Relaxed crystal structures

Na2InAlS4 (I-4), relaxed in r2SCAN+rVV10:
{"group": "I-4", "cell": {"a": 6.412, "c": 9.293}, "sites": [["Na", "2a", 0, 0, 0], ["Na", "2c", 0, 0.5, 0.25], ["In", "2b", 0, 0, 0.5], ["Al", "2d", 0, 0.5, 0.75], ["S", "8g", 0.1995, 0.266, 0.6326]]}

Li2InAlS4 (I-4), relaxed in r2SCAN+rVV10:
{"group": "I-4", "cell": {"a": 5.607, "c": 10.676}, "sites": [["Li", "2a", 0, 0, 0], ["Li", "2c", 0, 0.5, 0.25], ["In", "2b", 0, 0, 0.5], ["Al", "2d", 0, 0.5, 0.75], ["S", "8g", 0.2317, 0.2588, 0.8677]]}

CuHg2InS4 (Pmn21), relaxed in r2SCAN+rVV10:
{"group": "Pmn2_1", "cell": {"a": 7.971, "b": 7.023, "c": 6.622}, "sites": [["Cu", "2a", 0, 0.1623, 0], ["Hg", "4b", 0.2489, 0.3318, 0.4942], ["In", "2a", 0, 0.8371, 0.4983], ["S", "2a", 0, 0.1577, 0.6547], ["S", "2a", 0, 0.8606, 0.1243], ["S", "4b", 0.2353, 0.3207, 0.1077]]}

Cu2InBS4 (I-4), relaxed in r2SCAN+rVV10:
{"group": "I-4", "cell": {"a": 5.197, "c": 10.23}, "sites": [["Cu", "2a", 0, 0, 0], ["Cu", "2c", 0, 0.5, 0.25], ["In", "2b", 0, 0, 0.5], ["B", "2d", 0, 0.5, 0.75], ["S", "8g", 0.2028, 0.2646, 0.8564]]}

Bi2InS4I (C2/m), relaxed in r2SCAN+rVV10:
{"group": "C2/m", "cell": {"a": 12.6, "b": 3.937, "c": 9.457, "beta": 115.49}, "sites": [["Bi", "4i", 0.2117, 0, 0.764], ["In", "2a", 0, 0, 0], ["S", "4i", 0.1624, 0, 0.2837], ["S", "4i", 0.3806, 0, 0.0592], ["I", "2d", 0, 0.5, 0.5]]}

InSb2S4I (C2/m), relaxed in r2SCAN+rVV10:
{"group": "C2/m", "cell": {"a": 12.59, "b": 3.851, "c": 9.307, "beta": 115.44}, "sites": [["In", "2a", 0, 0, 0], ["Sb", "4i", 0.217, 0, 0.7641], ["S", "4i", 0.1665, 0, 0.2903], ["S", "4i", 0.3781, 0, 0.0545], ["I", "2d", 0, 0.5, 0.5]]}
